Relaxed structures from a DFT study of Ti at the Σ13 (431)[-111] symmetric tilt grain boundary in fcc Cu

They can include metastable forms and reference structures, such as a clean host or a free molecule. Learned potentials proposed many of the starting structures, and made any amorphous part.

A slab (Cu203Ti), relaxed in r2SCAN with the first 30 atoms held:
204
Lattice="8.2576 5.2632 0 -2.0644 10.5264 0 0 0 36.46" pbc="T T F"
Cu -0.029 3.389 15.951
Cu 2.035 8.652 15.951
Cu 4.101 13.914 15.951
Cu 2.105 2.071 16.213
Cu 4.17 7.334 16.213
Cu 6.234 12.597 16.213
Cu 0.033 5.803 16.358
Cu 6.226 5.803 16.358
Cu 2.098 11.066 16.358
Cu -0.005 1.479 17.526
Cu 4.051 5.285 17.508
Cu 2.059 6.742 17.526
Cu -0.078 10.548 17.508
Cu 6.115 10.548 17.508
Cu 4.125 12.004 17.526
Cu 4.105 2.859 17.551
Cu 1.799 4.215 17.596
Cu -0.025 8.122 17.551
Cu 6.169 8.122 17.551
Cu 3.864 9.479 17.596
Cu 5.928 14.742 17.596
Cu 0.005 5.762 18.693
Cu 6.199 5.762 18.693
Cu 2.071 11.025 18.693
Cu 2.086 2.026 18.859
Cu 4.151 7.29 18.859
Cu 6.215 12.553 18.859
Cu -0.052 3.346 19.14
Cu 2.012 8.609 19.14
Cu 4.077 13.871 19.14
Cu 4.17 4.812 6.5
Cu 0.04 10.075 6.498
Cu 6.233 10.075 6.5
Cu 0.014 3.401 6.797
Cu 2.079 8.665 6.797
Cu 4.144 13.928 6.796
Cu 2.069 1.975 7.096
Cu 4.134 7.239 7.096
Cu 6.198 12.502 7.096
Cu 0.015 5.822 7.393
Cu 6.209 5.822 7.393
Cu 2.079 11.085 7.393
Cu 2.07 4.394 7.724
Cu 4.134 9.657 7.724
Cu 6.199 14.92 7.723
Cu 4.126 2.949 8.06
Cu -0.003 8.212 8.06
Cu 6.19 8.212 8.061
Cu 0 1.538 8.405
Cu 2.064 6.801 8.404
Cu 4.128 12.064 8.404
Cu 4.125 5.417 8.816
Cu -0.004 10.68 8.816
Cu 6.189 10.68 8.816
Cu 0.013 3.989 9.158
Cu 6.206 3.989 9.157
Cu 2.077 9.251 9.158
Cu 2.073 2.583 9.514
Cu 4.137 7.847 9.515
Cu 6.202 13.11 9.514
Cu 0.024 6.426 9.843
Cu 6.217 6.426 9.844
Cu 2.088 11.689 9.844
Cu 2.082 5.009 10.208
Cu 4.146 10.273 10.208
Cu 6.21 15.536 10.207
Cu 4.14 3.583 10.53
Cu 0.011 8.846 10.53
Cu 6.205 8.846 10.531
Cu 0.019 2.171 10.908
Cu 2.084 7.433 10.908
Cu 4.148 12.697 10.907
Cu 4.155 6.024 11.25
Cu 0.026 11.287 11.25
Cu 6.219 11.288 11.25
Cu 0.022 4.595 11.588
Cu 6.215 4.595 11.588
Cu 2.086 9.858 11.589
Cu 2.074 3.185 11.972
Cu 4.138 8.449 11.973
Cu 6.203 13.712 11.972
Cu 0.031 7.029 12.297
Cu 6.224 7.029 12.297
Cu 2.095 12.292 12.297
Cu 0.039 0.354 12.669
Cu 2.104 5.617 12.67
Cu 4.168 10.881 12.669
Cu 4.14 4.179 12.952
Cu 0.011 9.442 12.953
Cu 6.205 9.442 12.953
Cu 0.018 2.779 13.397
Cu 2.083 8.041 13.399
Cu 4.147 13.305 13.396
Cu 2.107 1.383 13.715
Cu 4.172 6.647 13.715
Cu 6.236 11.91 13.714
Cu 0.046 5.196 14.009
Cu 6.239 5.196 14.009
Cu 2.11 10.459 14.009
Cu 2.052 3.799 14.467
Cu 4.116 9.064 14.468
Cu 6.18 14.327 14.467
Cu 0.03 7.641 14.771
Cu 6.223 7.641 14.771
Cu 2.095 12.904 14.771
Cu 0.074 0.946 15.132
Cu 2.14 6.208 15.133
Cu 4.204 11.474 15.131
Cu 4.162 4.747 15.293
Cu 0.032 10.011 15.293
Cu 6.226 10.012 15.293
Cu 4.116 4.695 19.724
Cu -0.016 9.96 19.725
Cu 6.181 9.96 19.726
Cu 0.04 0.896 19.915
Cu 2.103 6.156 19.915
Cu 4.169 11.419 19.915
Cu 0.003 7.593 20.29
Cu 6.195 7.594 20.291
Cu 2.068 12.857 20.283
Cu 2.02 3.749 20.599
Cu 4.087 9.016 20.6
Cu 6.15 14.28 20.601
Cu 0.004 5.146 21.048
Cu 6.198 5.146 21.044
Cu 2.067 10.408 21.044
Cu 2.071 1.327 21.342
Cu 4.137 6.588 21.337
Cu 6.204 11.855 21.337
Cu -0.01 2.725 21.67
Cu 2.056 7.986 21.666
Cu 4.12 13.25 21.668
Cu 4.106 4.128 22.086
Cu -0.016 9.391 22.088
Cu 6.173 9.393 22.092
Cu 0.006 0.301 22.385
Cu 2.068 5.556 22.382
Cu 4.134 10.827 22.386
Cu 2.061 12.242 22.741
Cu -0.001 6.976 22.762
Cu 6.192 6.978 22.758
Cu 2.048 3.129 23.099
Cu 4.11 8.393 23.092
Cu 6.178 13.659 23.088
Cu -0.01 4.54 23.469
Cu 6.178 4.543 23.458
Cu 2.06 9.806 23.462
Cu 4.122 5.966 23.8
Cu -0.008 11.229 23.806
Cu 6.186 11.232 23.802
Cu -0.007 2.118 24.15
Cu 2.054 7.368 24.136
Cu 4.123 12.653 24.14
Cu 4.114 3.535 24.512
Cu -0.005 8.803 24.513
Cu 6.176 8.797 24.515
Cu 6.168 15.479 24.843
Cu 2.051 4.95 24.854
Cu 4.112 10.227 24.852
Cu -0.009 6.372 25.213
Cu 6.181 6.368 25.207
Cu 2.054 11.639 25.195
Cu 6.197 13.061 25.547
Cu 2.049 2.514 25.578
Cu 4.112 7.785 25.552
Cu -0.021 3.935 25.919
Cu 6.172 3.944 25.913
Cu 2.05 9.181 25.911
Cu 4.099 5.381 26.252
Cu -0.028 10.619 26.265
Cu 6.181 10.63 26.252
Cu -0.013 1.505 26.614
Cu 2.045 6.779 26.618
Cu 4.145 12.061 26.602
Cu 6.183 8.183 26.945
Cu 4.095 2.967 26.958
Cu -0.025 8.207 26.965
Cu 2.024 4.344 27.3
Cu 4.142 9.59 27.282
Cu 6.155 14.865 27.305
Cu -0.046 5.769 27.648
Cu 6.135 5.771 27.644
Ti 2.072 11.035 27.744
Cu 2.002 1.902 28.097
Cu 4.072 7.159 28.067
Cu 6.151 12.423 28.051
Cu -0.072 3.307 28.398
Cu 1.991 8.538 28.443
Cu 4.056 13.834 28.393
Cu 4.063 4.763 28.74
Cu 6.149 10.022 28.733
Cu -0.073 10.002 28.793
Cu -0.053 0.905 29.071
Cu 2.016 6.15 29.077
Cu 4.137 11.494 29.189
Cu -0.073 7.577 29.384
Cu 6.136 7.604 29.366
Cu 2.025 12.901 29.48
Cu 4.074 9.064 29.638
Cu 2.003 3.759 29.68
Cu 6.104 14.26 29.684
Cu -0.029 5.159 29.969
Cu 6.154 5.174 29.962
Cu 2.03 10.451 30.085

A slab (Cu203Ti), relaxed in r2SCAN with the first 30 atoms held:
204
Lattice="8.2576 5.2632 0 -2.0644 10.5264 0 0 0 36.46" pbc="T T F"
Cu -0.029 3.389 15.951
Cu 2.035 8.652 15.951
Cu 4.101 13.914 15.951
Cu 2.105 2.071 16.213
Cu 4.17 7.334 16.213
Cu 6.234 12.597 16.213
Cu 0.033 5.803 16.358
Cu 6.226 5.803 16.358
Cu 2.098 11.066 16.358
Cu -0.005 1.479 17.526
Cu 4.051 5.285 17.508
Cu 2.059 6.742 17.526
Cu -0.078 10.548 17.508
Cu 6.115 10.548 17.508
Cu 4.125 12.004 17.526
Cu 4.105 2.859 17.551
Cu 1.799 4.215 17.596
Cu -0.025 8.122 17.551
Cu 6.169 8.122 17.551
Cu 3.864 9.479 17.596
Cu 5.928 14.742 17.596
Cu 0.005 5.762 18.693
Cu 6.199 5.762 18.693
Cu 2.071 11.025 18.693
Cu 2.086 2.026 18.859
Cu 4.151 7.29 18.859
Cu 6.215 12.553 18.859
Cu -0.052 3.346 19.14
Cu 2.012 8.609 19.14
Cu 4.077 13.871 19.14
Cu 0.106 10.047 6.433
Cu 6.226 10.079 6.496
Cu 4.227 4.789 6.552
Cu 4.175 13.893 6.657
Cu -0.005 3.396 6.796
Cu 2.092 8.63 6.787
Cu 2.014 1.932 7.059
Cu 4.126 7.224 7.095
Cu 6.209 12.506 7.098
Cu 6.271 5.891 7.26
Cu 0.012 5.819 7.386
Cu 2.081 11.056 7.371
Cu 6.249 14.952 7.617
Cu 2.061 4.376 7.712
Cu 4.133 9.622 7.706
Cu 4.079 2.892 8.021
Cu 0.002 8.218 8.045
Cu 6.178 8.225 8.063
Cu 4.122 12.023 8.348
Cu -0.013 1.539 8.42
Cu 2.036 6.799 8.409
Cu 4.077 5.448 8.832
Cu 0.005 10.671 8.785
Cu 6.189 10.681 8.816
Ti 6.193 4.013 9.002
Cu 0.006 3.992 9.16
Cu 2.081 9.248 9.152
Cu 2.059 2.57 9.501
Cu 4.13 7.854 9.518
Cu 6.223 13.107 9.503
Cu 0.032 6.42 9.846
Cu 6.208 6.459 9.843
Cu 2.092 11.685 9.832
Cu 2.072 4.994 10.213
Cu 4.147 10.273 10.197
Cu 6.226 15.545 10.197
Cu 4.12 3.571 10.526
Cu 0.017 8.851 10.519
Cu 6.2 8.867 10.538
Cu 0.017 2.175 10.914
Cu 2.082 7.429 10.906
Cu 4.15 12.689 10.893
Cu 0.042 11.292 11.245
Cu 4.156 6.021 11.253
Cu 6.221 11.296 11.253
Cu 0.018 4.596 11.594
Cu 6.213 4.596 11.583
Cu 2.089 9.857 11.585
Cu 2.058 3.179 11.979
Cu 4.137 8.447 11.973
Cu 6.198 13.72 11.96
Cu 0.029 7.033 12.295
Cu 6.226 7.031 12.3
Cu 2.103 12.294 12.294
Cu 0.041 0.357 12.665
Cu 2.103 5.614 12.669
Cu 4.167 10.871 12.669
Cu 4.138 4.174 12.949
Cu 0.012 9.441 12.945
Cu 6.205 9.442 12.954
Cu 0.011 2.78 13.406
Cu 2.083 8.04 13.396
Cu 4.15 13.307 13.395
Cu 2.108 1.383 13.712
Cu 4.172 6.647 13.713
Cu 6.233 11.912 13.71
Cu 0.046 5.2 14.01
Cu 6.238 5.197 14.015
Cu 2.112 10.46 14.005
Cu 2.052 3.799 14.467
Cu 4.116 9.062 14.473
Cu 6.184 14.326 14.46
Cu 0.029 7.642 14.769
Cu 6.219 7.642 14.775
Cu 2.095 12.903 14.769
Cu 0.075 0.944 15.129
Cu 2.14 6.21 15.133
Cu 4.203 11.476 15.129
Cu 4.162 4.747 15.291
Cu 0.035 10.012 15.291
Cu 6.225 10.013 15.294
Cu 4.114 4.696 19.725
Cu -0.015 9.958 19.724
Cu 6.179 9.959 19.725
Cu 0.039 0.892 19.913
Cu 2.104 6.156 19.914
Cu 4.169 11.418 19.914
Cu 0.002 7.592 20.292
Cu 6.195 7.592 20.291
Cu 2.066 12.856 20.291
Cu 2.021 3.752 20.602
Cu 4.085 9.015 20.603
Cu 6.148 14.279 20.6
Cu 0.004 5.145 21.045
Cu 6.196 5.144 21.045
Cu 2.067 10.409 21.045
Cu 2.071 1.326 21.339
Cu 4.136 6.59 21.34
Cu 6.2 11.853 21.339
Cu -0.011 2.722 21.667
Cu 2.054 7.986 21.667
Cu 4.117 13.248 21.668
Cu 4.109 4.128 22.089
Cu -0.02 9.391 22.088
Cu 6.174 9.391 22.088
Cu 0.002 0.299 22.384
Cu 2.068 5.563 22.385
Cu 4.131 10.826 22.386
Cu -0.004 6.975 22.759
Cu 6.19 6.975 22.757
Cu 2.06 12.239 22.758
Cu 2.046 3.13 23.09
Cu 4.11 8.394 23.091
Cu 6.174 13.657 23.09
Cu -0.011 4.541 23.464
Cu 6.182 4.54 23.465
Cu 2.053 9.804 23.464
Cu 4.121 5.968 23.802
Cu -0.009 11.231 23.801
Cu 6.185 11.231 23.801
Cu -0.01 2.119 24.142
Cu 2.054 7.383 24.142
Cu 4.118 12.646 24.143
Cu 4.112 3.532 24.515
Cu -0.017 8.796 24.515
Cu 6.177 8.796 24.514
Cu 2.052 4.954 24.848
Cu 4.115 10.217 24.849
Cu 6.18 15.48 24.848
Cu -0.012 6.369 25.208
Cu 6.181 6.369 25.207
Cu 2.052 11.632 25.207
Cu 2.046 2.52 25.557
Cu 4.11 7.783 25.557
Cu 6.175 13.046 25.556
Cu -0.019 3.937 25.914
Cu 6.174 3.936 25.915
Cu 2.045 9.199 25.914
Cu 4.109 5.359 26.258
Cu -0.02 10.623 26.257
Cu 6.174 10.623 26.257
Cu -0.013 1.516 26.605
Cu 2.051 6.779 26.605
Cu 4.116 12.042 26.606
Cu 4.105 2.93 26.952
Cu -0.024 8.194 26.952
Cu 6.169 8.194 26.952
Cu 2.043 4.34 27.29
Cu 4.107 9.604 27.29
Cu 6.172 14.867 27.289
Cu -0.038 5.763 27.641
Cu 6.156 5.763 27.641
Cu 2.027 11.027 27.641
Cu 2.03 1.887 28.056
Cu 4.094 7.15 28.056
Cu 6.159 12.414 28.056
Cu -0.036 3.299 28.392
Cu 2.029 8.562 28.392
Cu 4.093 13.826 28.393
Cu 4.101 4.743 28.736
Cu -0.028 10.006 28.736
Cu 6.165 10.006 28.735
Cu -0.02 0.908 29.057
Cu 2.044 6.171 29.057
Cu 4.109 11.434 29.057
Cu -0.027 7.586 29.364
Cu 6.166 7.586 29.363
Cu 2.037 12.849 29.364
Cu 2.044 3.753 29.655
Cu 4.109 9.017 29.655
Cu 6.173 14.28 29.655
Cu 0.008 5.158 29.958
Cu 6.201 5.158 29.959
Cu 2.072 10.421 29.958

A slab (Cu203Ti), relaxed in r2SCAN with the first 30 atoms held:
204
Lattice="8.2576 5.2632 0 -2.0644 10.5264 0 0 0 36.46" pbc="T T F"
Cu -0.029 3.389 15.951
Cu 2.035 8.652 15.951
Cu 4.101 13.914 15.951
Cu 2.105 2.071 16.213
Cu 4.17 7.334 16.213
Cu 6.234 12.597 16.213
Cu 0.033 5.803 16.358
Cu 6.226 5.803 16.358
Cu 2.098 11.066 16.358
Cu -0.005 1.479 17.526
Cu 4.051 5.285 17.508
Cu 2.059 6.742 17.526
Cu -0.078 10.548 17.508
Cu 6.115 10.548 17.508
Cu 4.125 12.004 17.526
Cu 4.105 2.859 17.551
Cu 1.799 4.215 17.596
Cu -0.025 8.122 17.551
Cu 6.169 8.122 17.551
Cu 3.864 9.479 17.596
Cu 5.928 14.742 17.596
Cu 0.005 5.762 18.693
Cu 6.199 5.762 18.693
Cu 2.071 11.025 18.693
Cu 2.086 2.026 18.859
Cu 4.151 7.29 18.859
Cu 6.215 12.553 18.859
Cu -0.052 3.346 19.14
Cu 2.012 8.609 19.14
Cu 4.077 13.871 19.14
Cu 4.17 4.81 6.499
Cu 0.041 10.075 6.5
Cu 6.234 10.074 6.5
Cu 0.015 3.4 6.796
Cu 2.079 8.664 6.797
Cu 4.144 13.927 6.796
Cu 2.07 1.975 7.096
Cu 4.134 7.237 7.096
Cu 6.198 12.501 7.096
Cu 0.016 5.821 7.394
Cu 6.209 5.821 7.393
Cu 2.08 11.084 7.393
Cu 2.071 4.393 7.724
Cu 4.135 9.656 7.724
Cu 6.199 14.919 7.723
Cu 4.126 2.948 8.061
Cu -0.003 8.211 8.061
Cu 6.191 8.211 8.06
Cu 0 1.537 8.404
Cu 2.064 6.801 8.405
Cu 4.129 12.064 8.405
Cu 4.125 5.416 8.816
Cu -0.003 10.679 8.817
Cu 6.19 10.679 8.817
Cu 0.013 3.987 9.158
Cu 6.206 3.988 9.158
Cu 2.077 9.251 9.158
Cu 2.073 2.583 9.515
Cu 4.138 7.845 9.514
Cu 6.202 13.109 9.514
Cu 0.024 6.425 9.844
Cu 6.217 6.425 9.843
Cu 2.088 11.689 9.844
Cu 2.081 5.008 10.208
Cu 4.146 10.272 10.208
Cu 6.21 15.535 10.207
Cu 4.141 3.582 10.53
Cu 0.012 8.845 10.531
Cu 6.205 8.845 10.53
Cu 0.019 2.169 10.908
Cu 2.083 7.433 10.908
Cu 4.148 12.696 10.908
Cu 4.155 6.023 11.25
Cu 0.026 11.287 11.251
Cu 6.219 11.286 11.251
Cu 0.022 4.594 11.588
Cu 6.215 4.595 11.588
Cu 2.086 9.858 11.588
Cu 2.074 3.185 11.973
Cu 4.139 8.448 11.971
Cu 6.203 13.711 11.972
Cu 0.031 7.028 12.297
Cu 6.224 7.028 12.297
Cu 2.095 12.291 12.298
Cu 0.04 0.353 12.669
Cu 2.104 5.617 12.669
Cu 4.168 10.88 12.67
Cu 4.141 4.178 12.953
Cu 0.012 9.441 12.953
Cu 6.205 9.441 12.953
Cu 0.019 2.778 13.397
Cu 2.083 8.041 13.397
Cu 4.147 13.305 13.397
Cu 2.107 1.383 13.716
Cu 4.172 6.646 13.715
Cu 6.236 11.909 13.715
Cu 0.047 5.195 14.009
Cu 6.24 5.195 14.009
Cu 2.11 10.458 14.009
Cu 2.052 3.8 14.468
Cu 4.116 9.063 14.466
Cu 6.181 14.325 14.466
Cu 0.03 7.64 14.771
Cu 6.224 7.641 14.771
Cu 2.095 12.904 14.771
Cu 0.074 0.946 15.131
Cu 2.14 6.209 15.132
Cu 4.203 11.473 15.133
Cu 4.162 4.747 15.293
Cu 0.031 10.01 15.293
Cu 6.226 10.01 15.293
Cu 4.116 4.695 19.723
Cu -0.012 9.96 19.724
Cu 6.179 9.959 19.724
Cu 0.039 0.895 19.915
Cu 2.105 6.157 19.914
Cu 4.17 11.419 19.915
Cu 0.001 7.593 20.293
Cu 6.196 7.593 20.292
Cu 2.066 12.854 20.29
Cu 2.022 3.755 20.595
Cu 4.086 9.016 20.601
Cu 6.153 14.281 20.597
Cu 0.002 5.14 21.044
Cu 6.198 5.146 21.043
Cu 2.071 10.407 21.044
Cu 2.072 1.327 21.338
Cu 4.138 6.589 21.339
Cu 6.201 11.853 21.339
Cu -0.009 2.723 21.671
Cu 2.056 7.984 21.667
Cu 4.122 13.251 21.663
Cu 4.111 4.128 22.085
Cu -0.015 9.394 22.087
Cu 6.175 9.392 22.09
Cu 0.007 0.3 22.384
Cu 2.065 5.562 22.384
Cu 4.133 10.826 22.388
Cu -0.001 6.968 22.754
Cu 6.194 6.975 22.758
Cu 2.065 12.238 22.755
Cu 2.047 3.131 23.08
Cu 4.115 8.395 23.09
Cu 6.179 13.657 23.087
Cu -0.008 4.537 23.474
Cu 6.186 4.543 23.46
Cu 2.056 9.801 23.468
Cu 4.119 5.969 23.796
Cu 0 11.235 23.798
Cu 6.189 11.228 23.8
Cu 2.058 7.38 24.145
Cu 4.121 12.647 24.139
Cu -0.006 2.12 24.151
Cu 4.114 3.536 24.504
Cu -0.014 8.783 24.503
Cu 6.186 8.793 24.52
Cu 2.054 4.95 24.845
Cu 4.12 10.217 24.85
Cu 6.194 15.486 24.839
Cu -0.009 6.358 25.21
Cu 6.174 6.37 25.203
Cu 2.055 11.639 25.205
Cu 2.05 2.522 25.569
Cu 4.115 7.785 25.558
Cu 6.178 13.046 25.552
Cu -0.013 3.929 25.944
Cu 6.191 3.954 25.895
Cu 2.05 9.198 25.914
Cu 4.104 5.367 26.251
Cu -0.006 10.61 26.252
Cu 6.177 10.62 26.259
Cu -0.016 1.51 26.616
Cu 2.047 6.794 26.602
Cu 4.126 12.051 26.597
Cu 4.131 2.946 26.941
Cu -0.028 8.179 26.948
Cu 6.177 8.188 26.963
Cu 2.035 4.37 27.305
Cu 4.128 9.599 27.288
Cu 6.171 14.873 27.282
Cu 6.13 5.77 27.648
Cu 2.078 11.019 27.626
Cu -0.051 5.759 27.654
Cu 4.071 7.176 28.061
Cu 6.152 12.413 28.054
Ti 2.084 1.891 28.174
Cu 2.002 8.588 28.41
Cu 4.102 13.846 28.357
Cu -0.058 3.3 28.456
Cu 4.073 4.773 28.721
Cu -0.079 9.939 28.74
Cu 6.134 10.017 28.753
Cu -0.089 0.878 29.09
Cu 2.011 6.213 29.055
Cu 4.095 11.461 29.062
Cu -0.064 7.554 29.387
Cu 6.126 7.585 29.384
Cu 2.114 12.966 29.489
Cu 4.061 9.053 29.66
Cu 6.125 14.261 29.667
Cu 2.064 3.837 29.776
Cu 1.975 10.538 29.934
Cu 6.129 5.13 29.988
Cu -0.015 5.164 29.986

A slab (Cu203Ti, net moment 1.2 μB), relaxed in r2SCAN with the first 30 atoms held:
204
Lattice="8.2576 5.2632 0 -2.0644 10.5264 0 0 0 36.46" pbc="T T F"
Cu -0.029 3.389 15.951
Cu 2.035 8.652 15.951
Cu 4.101 13.914 15.951
Cu 2.105 2.071 16.213
Cu 4.17 7.334 16.213
Cu 6.234 12.597 16.213
Cu 0.033 5.803 16.358
Cu 6.226 5.803 16.358
Cu 2.098 11.066 16.358
Cu -0.005 1.479 17.526
Cu 4.051 5.285 17.508
Cu 2.059 6.742 17.526
Cu -0.078 10.548 17.508
Cu 6.115 10.548 17.508
Cu 4.125 12.004 17.526
Cu 4.105 2.859 17.551
Cu 1.799 4.215 17.596
Cu -0.025 8.122 17.551
Cu 6.169 8.122 17.551
Cu 3.864 9.479 17.596
Cu 5.928 14.742 17.596
Cu 0.005 5.762 18.693
Cu 6.199 5.762 18.693
Cu 2.071 11.025 18.693
Cu 2.086 2.026 18.859
Cu 4.151 7.29 18.859
Cu 6.215 12.553 18.859
Cu -0.052 3.346 19.14
Cu 2.012 8.609 19.14
Cu 4.077 13.871 19.14
Cu 4.17 4.81 6.499
Cu 0.041 10.074 6.499
Cu 6.234 10.073 6.5
Cu 0.015 3.4 6.796
Cu 2.079 8.663 6.796
Cu 4.144 13.927 6.797
Cu 2.069 1.974 7.095
Cu 4.134 7.237 7.096
Cu 6.198 12.5 7.096
Cu 0.016 5.82 7.393
Cu 6.209 5.82 7.393
Cu 2.08 11.084 7.393
Cu 2.07 4.392 7.723
Cu 4.135 9.655 7.724
Cu 6.199 14.919 7.723
Cu 4.126 2.947 8.06
Cu -0.003 8.211 8.06
Cu 6.191 8.211 8.06
Cu 0 1.537 8.404
Cu 2.064 6.8 8.404
Cu 4.128 12.063 8.404
Cu 4.125 5.415 8.816
Cu -0.004 10.679 8.816
Cu 6.19 10.678 8.816
Cu 0.013 3.987 9.157
Cu 6.206 3.987 9.158
Cu 2.077 9.251 9.157
Cu 2.073 2.582 9.514
Cu 4.138 7.845 9.514
Cu 6.202 13.108 9.514
Cu 0.024 6.425 9.843
Cu 6.217 6.425 9.843
Cu 2.088 11.688 9.843
Cu 2.081 5.008 10.207
Cu 4.146 10.271 10.208
Cu 6.21 15.535 10.207
Cu 4.14 3.581 10.53
Cu 0.012 8.845 10.53
Cu 6.205 8.845 10.53
Cu 0.019 2.169 10.907
Cu 2.083 7.432 10.907
Cu 4.148 12.696 10.908
Cu 4.155 6.023 11.251
Cu 0.026 11.286 11.25
Cu 6.219 11.286 11.251
Cu 0.022 4.594 11.588
Cu 6.215 4.594 11.588
Cu 2.086 9.857 11.588
Cu 2.074 3.184 11.972
Cu 4.139 8.447 11.972
Cu 6.203 13.71 11.971
Cu 0.031 7.027 12.297
Cu 6.224 7.027 12.297
Cu 2.095 12.29 12.297
Cu 0.039 0.353 12.669
Cu 2.104 5.616 12.669
Cu 4.168 10.879 12.669
Cu 4.14 4.177 12.953
Cu 0.012 9.441 12.953
Cu 6.205 9.441 12.953
Cu 0.018 2.778 13.397
Cu 2.083 8.041 13.397
Cu 4.147 13.304 13.397
Cu 2.107 1.383 13.715
Cu 4.172 6.646 13.716
Cu 6.236 11.909 13.715
Cu 0.046 5.195 14.009
Cu 6.239 5.195 14.009
Cu 2.111 10.458 14.009
Cu 2.051 3.8 14.467
Cu 4.116 9.062 14.466
Cu 6.181 14.326 14.466
Cu 0.03 7.64 14.771
Cu 6.224 7.64 14.771
Cu 2.095 12.903 14.771
Cu 0.074 0.946 15.132
Cu 2.139 6.209 15.132
Cu 4.203 11.472 15.131
Cu 4.161 4.746 15.293
Cu 0.032 10.01 15.293
Cu 6.225 10.009 15.293
Cu 4.116 4.696 19.724
Cu -0.014 9.958 19.724
Cu 6.181 9.957 19.724
Cu 0.04 0.893 19.914
Cu 2.105 6.157 19.916
Cu 4.17 11.417 19.914
Cu 0.003 7.592 20.292
Cu 6.195 7.591 20.29
Cu 2.067 12.854 20.291
Cu 2.022 3.754 20.6
Cu 4.086 9.015 20.603
Cu 6.152 14.278 20.602
Cu 0.005 5.146 21.046
Cu 6.198 5.143 21.045
Cu 2.068 10.408 21.047
Cu 2.073 1.327 21.338
Cu 4.136 6.588 21.34
Cu 6.202 11.851 21.339
Cu -0.009 2.723 21.665
Cu 2.056 7.987 21.669
Cu 4.12 13.247 21.664
Cu 4.109 4.126 22.086
Cu -0.016 9.392 22.089
Cu 6.176 9.39 22.086
Cu 0.006 0.3 22.383
Cu 2.067 5.564 22.389
Cu 4.133 10.826 22.386
Cu 0 6.977 22.759
Cu 6.192 6.973 22.755
Cu 2.063 12.238 22.76
Cu 2.047 3.131 23.089
Cu 4.113 8.392 23.091
Cu 6.177 13.654 23.086
Cu -0.01 4.541 23.466
Cu 6.184 4.536 23.461
Cu 2.059 9.804 23.472
Cu 4.122 5.963 23.8
Cu -0.002 11.231 23.802
Cu 6.189 11.226 23.801
Cu -0.007 2.12 24.14
Cu 2.057 7.384 24.148
Cu 4.119 12.641 24.144
Cu 4.115 3.529 24.513
Cu -0.011 8.798 24.515
Cu 6.178 8.792 24.51
Cu 4.124 10.218 24.849
Cu 6.184 15.48 24.838
Cu 2.054 4.952 24.851
Cu -0.011 6.367 25.21
Cu 6.183 6.363 25.2
Cu 2.058 11.631 25.214
Cu 6.178 13.047 25.544
Cu 2.049 2.519 25.557
Cu 4.112 7.782 25.557
Cu -0.019 3.932 25.915
Cu 2.06 9.207 25.923
Cu 4.111 14.46 25.91
Cu 4.113 5.353 26.257
Cu -0.014 10.628 26.256
Cu 6.169 10.62 26.259
Cu -0.014 1.51 26.601
Cu 2.057 6.777 26.608
Cu 4.113 12.036 26.636
Cu 0.002 8.206 26.94
Cu 6.17 8.192 26.938
Cu 4.099 2.928 26.956
Cu 2.043 4.337 27.295
Cu 4.107 9.611 27.324
Cu 6.173 14.871 27.275
Cu -0.027 5.76 27.635
Cu 6.154 5.782 27.634
Cu 2.045 11.026 27.672
Cu 4.095 7.152 28.044
Cu 6.197 12.421 28.006
Cu 2.024 1.878 28.059
Cu -0.024 3.282 28.389
Cu 2.026 8.562 28.408
Cu 4.07 13.863 28.37
Cu 4.088 4.757 28.747
Cu -0.047 10.004 28.725
Cu 6.188 9.961 28.731
Cu -0.027 0.892 29.059
Cu 2.041 6.178 29.067
Ti 4.201 11.49 29.29
Cu -0.035 7.585 29.363
Cu 6.166 7.571 29.367
Cu 1.99 12.872 29.378
Cu 6.138 14.232 29.639
Cu 2.013 3.774 29.662
Cu 4.09 8.954 29.722
Cu 6.195 5.149 29.96
Cu -0.021 5.166 29.958
Cu 2.031 10.385 30.016
